Relaxed structures: Te4AsP3Se2

In Te4AsP3Se2, every P atom was replaced by Sb or Bi. Each began in the structure of Te4AsP3Se2, and the atoms and the lattice relaxed within its symmetry.

Te4AsP3Se2 (Cm), relaxed in optPBE-vdW (VASP):
{"group": "Cm", "cell": {"a": 20.329, "b": 3.919, "c": 6.9, "beta": 97.75}, "sites": [["As", "2a", 0.4253, 0.5, 0.2905], ["P", "2a", 0.0722, 0.5, 0.2158], ["P", "2a", 0.1023, 0, 0.7016], ["P", "2a", 0.3999, 0, 0.8054], ["Se", "2a", 0.0072, 0.5, 0.4857], ["Se", "2a", 0.4972, 0.5, 0.0095], ["Te", "2a", 0.1607, 0, 0.388], ["Te", "2a", 0.1708, 0.5, 0.8956], ["Te", "2a", 0.3305, 0.5, 0.6064], ["Te", "2a", 0.3338, 0, 0.1015]]}

Te4AsP3Se2 (Cm), relaxed in optB86b-vdW (VASP):
{"group": "Cm", "cell": {"a": 19.314, "b": 3.87, "c": 6.711, "beta": 96.7}, "sites": [["As", "2a", 0.4187, 0.5, 0.3046], ["P", "2a", 0.0822, 0.5, 0.1953], ["P", "2a", 0.0874, 0, 0.6947], ["P", "2a", 0.413, 0, 0.8085], ["Se", "2a", 0.0007, 0, 0.9961], ["Se", "2a", 0.0037, 0.5, 0.5037], ["Te", "2a", 0.1659, 0, 0.386], ["Te", "2a", 0.1667, 0.5, 0.8914], ["Te", "2a", 0.3305, 0, 0.1015], ["Te", "2a", 0.3314, 0.5, 0.6182]]}

Te4AsP3Se2 (Cm), relaxed in r2SCAN+D4+SOC (our DFT code):
{"group": "Cm", "cell": {"a": 20.068, "b": 3.851, "c": 6.786, "beta": 97.57}, "sites": [["As", "2a", 0.4259, 0.5, 0.2902], ["P", "2a", 0.0719, 0.5, 0.2154], ["P", "2a", 0.1006, 0, 0.6995], ["P", "2a", 0.4014, 0, 0.8065], ["Se", "2a", 0.0073, 0.5, 0.4859], ["Se", "2a", 0.4972, 0.5, 0.0101], ["Te", "2a", 0.1598, 0, 0.3872], ["Te", "2a", 0.1688, 0.5, 0.8943], ["Te", "2a", 0.3319, 0.5, 0.6086], ["Te", "2a", 0.3351, 0, 0.1024]]}

Te4AsP3Se2 (Cm), relaxed in HSE06+D3(BJ) (our DFT code):
{"group": "Cm", "cell": {"a": 18.697, "b": 3.78, "c": 6.569, "beta": 96.85}, "sites": [["As", "2a", 0.0796, 0, 0.6969], ["P", "2a", 0.0914, 0.5, 0.1902], ["P", "2a", 0.4072, 0.5, 0.3035], ["P", "2a", 0.421, 0, 0.7982], ["Se", "2a", 0.4947, 0, 0.5019], ["Se", "2a", 0.4999, 0.5, 0.0021], ["Te", "2a", 0.1709, 0, 0.3866], ["Te", "2a", 0.1713, 0.5, 0.8979], ["Te", "2a", 0.3306, 0, 0.1068], ["Te", "2a", 0.3333, 0.5, 0.6158]]}

Te4AsP3Se2 (Cm), relaxed in vdW-DF-cx (SIESTA):
{"group": "Cm", "cell": {"a": 19.289, "b": 3.895, "c": 6.761, "beta": 96.63}, "sites": [["As", "2a", 0.4147, 0.5, 0.3046], ["P", "2a", 0.0845, 0, 0.6968], ["P", "2a", 0.0856, 0.5, 0.1941], ["P", "2a", 0.4163, 0, 0.8058], ["Se", "2a", 0.0015, 0, 0.9928], ["Se", "2a", 0.0028, 0.5, 0.5085], ["Te", "2a", 0.1672, 0.5, 0.8903], ["Te", "2a", 0.1675, 0, 0.3881], ["Te", "2a", 0.3288, 0, 0.0992], ["Te", "2a", 0.331, 0.5, 0.6197]]}

Te4Sb3AsSe2 (Cm), relaxed in rVV10 (our DFT code):
{"group": "Cm", "cell": {"a": 20.137, "b": 4.239, "c": 7.352, "beta": 97.01}, "sites": [["As", "2a", 0.4041, 0.5, 0.3063], ["Sb", "2a", 0.088, 0, 0.6947], ["Sb", "2a", 0.0907, 0.5, 0.1973], ["Sb", "2a", 0.4129, 0, 0.8023], ["Se", "2a", 0.4965, 0, 0.4934], ["Se", "2a", 0.499, 0.5, 0.0037], ["Te", "2a", 0.1787, 0, 0.3946], ["Te", "2a", 0.179, 0.5, 0.8906], ["Te", "2a", 0.3245, 0.5, 0.5952], ["Te", "2a", 0.3267, 0, 0.1218]]}

Te4Sb3AsSe2 (Cm), relaxed in optPBE-vdW (VASP):
{"group": "Cm", "cell": {"a": 20.581, "b": 4.214, "c": 7.312, "beta": 96.84}, "sites": [["As", "2a", 0.4066, 0.5, 0.308], ["Sb", "2a", 0.0855, 0, 0.6938], ["Sb", "2a", 0.0889, 0.5, 0.1963], ["Sb", "2a", 0.4151, 0, 0.8028], ["Se", "2a", 0.4963, 0, 0.4934], ["Se", "2a", 0.4991, 0.5, 0.0033], ["Te", "2a", 0.1744, 0.5, 0.8888], ["Te", "2a", 0.1749, 0, 0.3937], ["Te", "2a", 0.3284, 0.5, 0.5956], ["Te", "2a", 0.3307, 0, 0.1242]]}

Te4Sb3AsSe2 (Cm), relaxed in r2SCAN+D4+SOC (our DFT code):
{"group": "Cm", "cell": {"a": 20.394, "b": 4.144, "c": 7.193, "beta": 96.75}, "sites": [["As", "2a", 0.407, 0.5, 0.3088], ["Sb", "2a", 0.0849, 0, 0.6931], ["Sb", "2a", 0.088, 0.5, 0.1957], ["Sb", "2a", 0.416, 0, 0.8031], ["Se", "2a", 0.4962, 0, 0.4936], ["Se", "2a", 0.4992, 0.5, 0.0033], ["Te", "2a", 0.1732, 0.5, 0.8883], ["Te", "2a", 0.1736, 0, 0.3926], ["Te", "2a", 0.3297, 0.5, 0.596], ["Te", "2a", 0.3321, 0, 0.1254]]}

Te4Sb3AsSe2 (Cm), relaxed in HSE06+D3(BJ) (our DFT code):
{"group": "Cm", "cell": {"a": 19.374, "b": 4.07, "c": 7.064, "beta": 96.93}, "sites": [["As", "2a", 0.406, 0.5, 0.3062], ["Sb", "2a", 0.0881, 0, 0.6942], ["Sb", "2a", 0.0898, 0.5, 0.1973], ["Sb", "2a", 0.4123, 0, 0.8025], ["Se", "2a", 0.4958, 0, 0.4904], ["Se", "2a", 0.4984, 0.5, 0.0069], ["Te", "2a", 0.1798, 0, 0.3951], ["Te", "2a", 0.1804, 0.5, 0.8905], ["Te", "2a", 0.3233, 0.5, 0.594], ["Te", "2a", 0.326, 0, 0.1228]]}

Te4Bi3AsSe2 (Cm), relaxed in rVV10 (our DFT code):
{"group": "Cm", "cell": {"a": 20.325, "b": 4.313, "c": 7.497, "beta": 97.13}, "sites": [["As", "2a", 0.0992, 0, 0.6918], ["Bi", "2a", 0.0879, 0.5, 0.1981], ["Bi", "2a", 0.4072, 0, 0.8026], ["Bi", "2a", 0.4119, 0.5, 0.3057], ["Se", "2a", 0.0013, 0, 0.9972], ["Se", "2a", 0.0044, 0.5, 0.5076], ["Te", "2a", 0.1737, 0.5, 0.8724], ["Te", "2a", 0.177, 0, 0.4116], ["Te", "2a", 0.3183, 0, 0.1092], ["Te", "2a", 0.3192, 0.5, 0.6038]]}

Te4Bi3AsSe2 (Cm), relaxed in optPBE-vdW (VASP):
{"group": "Cm", "cell": {"a": 20.826, "b": 4.29, "c": 7.466, "beta": 96.91}, "sites": [["As", "2a", 0.4037, 0.5, 0.3109], ["Bi", "2a", 0.0857, 0, 0.6932], ["Bi", "2a", 0.0912, 0.5, 0.1963], ["Bi", "2a", 0.4142, 0, 0.8024], ["Se", "2a", 0.4951, 0, 0.4924], ["Se", "2a", 0.4988, 0.5, 0.0018], ["Te", "2a", 0.1764, 0.5, 0.8883], ["Te", "2a", 0.1768, 0, 0.3947], ["Te", "2a", 0.3271, 0.5, 0.5886], ["Te", "2a", 0.3308, 0, 0.1314]]}

Te4Bi3AsSe2 (Cm), relaxed in optB86b-vdW (VASP):
{"group": "Cm", "cell": {"a": 20.15, "b": 4.238, "c": 7.368, "beta": 96.97}, "sites": [["As", "2a", 0.4042, 0.5, 0.3084], ["Bi", "2a", 0.0874, 0, 0.6939], ["Bi", "2a", 0.0917, 0.5, 0.1972], ["Bi", "2a", 0.4116, 0, 0.8024], ["Se", "2a", 0.4945, 0, 0.489], ["Se", "2a", 0.4981, 0.5, 0.0062], ["Te", "2a", 0.1807, 0, 0.3966], ["Te", "2a", 0.181, 0.5, 0.8893], ["Te", "2a", 0.3235, 0.5, 0.5871], ["Te", "2a", 0.3273, 0, 0.1299]]}

Te4Bi3AsSe2 (Cm), relaxed in r2SCAN+D4+SOC (our DFT code):
{"group": "Cm", "cell": {"a": 20.499, "b": 4.228, "c": 7.371, "beta": 96.86}, "sites": [["As", "2a", 0.4035, 0.5, 0.3124], ["Bi", "2a", 0.086, 0, 0.6927], ["Bi", "2a", 0.0912, 0.5, 0.1962], ["Bi", "2a", 0.4141, 0, 0.8029], ["Se", "2a", 0.4941, 0, 0.4905], ["Se", "2a", 0.4986, 0.5, 0.0025], ["Te", "2a", 0.1772, 0.5, 0.8878], ["Te", "2a", 0.1778, 0, 0.3944], ["Te", "2a", 0.3266, 0.5, 0.5868], ["Te", "2a", 0.3309, 0, 0.1338]]}

Te4Bi3AsSe2 (Cm), relaxed in HSE06+D3(BJ) (our DFT code):
{"group": "Cm", "cell": {"a": 19.625, "b": 4.147, "c": 7.223, "beta": 96.96}, "sites": [["As", "2a", 0.4023, 0.5, 0.3081], ["Bi", "2a", 0.0883, 0, 0.694], ["Bi", "2a", 0.0926, 0.5, 0.1975], ["Bi", "2a", 0.4116, 0, 0.8016], ["Se", "2a", 0.4944, 0, 0.4887], ["Se", "2a", 0.4979, 0.5, 0.0067], ["Te", "2a", 0.1821, 0, 0.3971], ["Te", "2a", 0.1832, 0.5, 0.8901], ["Te", "2a", 0.3219, 0.5, 0.5865], ["Te", "2a", 0.3258, 0, 0.1297]]}

Te4Bi3AsSe2 (Cm), relaxed in vdW-DF-cx (SIESTA):
{"group": "Cm", "cell": {"a": 20.095, "b": 4.257, "c": 7.387, "beta": 97.12}, "sites": [["As", "2a", 0.4031, 0.5, 0.3059], ["Bi", "2a", 0.0878, 0, 0.695], ["Bi", "2a", 0.0926, 0.5, 0.198], ["Bi", "2a", 0.4113, 0, 0.8018], ["Se", "2a", 0.4951, 0, 0.4894], ["Se", "2a", 0.4982, 0.5, 0.007], ["Te", "2a", 0.1815, 0, 0.3982], ["Te", "2a", 0.1823, 0.5, 0.8903], ["Te", "2a", 0.3226, 0.5, 0.588], ["Te", "2a", 0.3255, 0, 0.1262]]}
